Relaxed structures from a DFT study of the gas-phase oxidative addition RhCl(PF3) + SiH2Cl2 → Rh(SiH2Cl)Cl2(PF3)

They can include metastable forms and fragments. Learned potentials proposed many of the starting structures.

A free molecule (3 Cl, 3 F, 2 H, 1 P, 1 Rh and 1 Si atoms, singlet), relaxed in ωB97X-D3(BJ):
11
pbc="F F F"
Rh 0.635 -1.01 0.182
Cl 1.57 -1.119 -1.878
Cl -0.098 -1.159 2.333
F -2.157 0.37 0.3
P -1.33 -0.713 -0.422
F -1.594 -0.305 -1.882
F -2.266 -1.929 -0.292
Si 1.032 1.198 0.307
H 0.222 1.915 1.309
H 1.072 1.918 -0.98
Cl 2.916 0.835 1.023

An intermediate (3 Cl, 3 F, 2 H, 1 P, 1 Rh and 1 Si atoms, triplet), relaxed in ωB97X-D3(BJ):
11
pbc="F F F"
Rh -0.018 0.856 0.844
Cl 1.789 1.973 1.779
F -2.974 -0.55 1.252
P -2.01 0.103 0.214
F -3.017 1.084 -0.459
F -2.031 -1.029 -0.861
Cl 1.203 -1.519 1.108
Si 1.727 -0.338 -0.51
H 3.097 0.155 -0.377
H 0.679 0.777 -0.827
Cl 1.554 -1.512 -2.163

The reactants' complex (3 Cl, 3 F, 2 H, 1 P, 1 Rh and 1 Si atoms, triplet), relaxed in ωB97X-D3(BJ):
11
pbc="F F F"
Rh 0.099 -0.746 1.022
Cl -1.796 -0.664 2.368
F 3.353 -0.7 0.772
P 2.031 -1.084 0.032
F 2.314 -0.354 -1.323
F 2.43 -2.529 -0.406
Cl -0.129 1.928 0.463
Si -1.845 1.295 -0.488
H -2.044 2.184 -1.646
H -2.972 1.253 0.444
Cl -1.441 -0.582 -1.238

An intermediate (3 Cl, 3 F, 2 H, 1 P, 1 Rh and 1 Si atoms, triplet), relaxed in ωB97X-D3(BJ):
11
pbc="F F F"
Rh 0.38 -0.309 1.098
Cl 2.184 0.549 2.28
F -1.232 -2.969 0.061
P -1.375 -1.442 0.343
F -2.706 -1.475 1.154
F -1.957 -1.001 -1.036
Cl -0.451 2.146 0.414
Si 1.084 1.303 -0.689
H 1.194 -0.249 -0.518
H 2.343 2.013 -0.465
Cl 0.535 1.434 -2.644

The reactants' complex (3 Cl, 3 F, 2 H, 1 P, 1 Rh and 1 Si atoms, triplet), relaxed in ωB97X-D3(BJ):
11
pbc="F F F"
Rh 0.469 0.044 1.115
Cl 2.243 0.115 2.562
F -2.284 -1.21 -0.156
P -1.707 0.005 0.632
F -2.73 0.031 1.807
F -2.31 1.155 -0.23
Cl 0.008 -0.094 -2.658
Si 1.234 -0.025 -1.052
H 0.975 -1.27 -0.137
H 0.949 1.276 -0.227
Cl 3.153 -0.027 -1.655
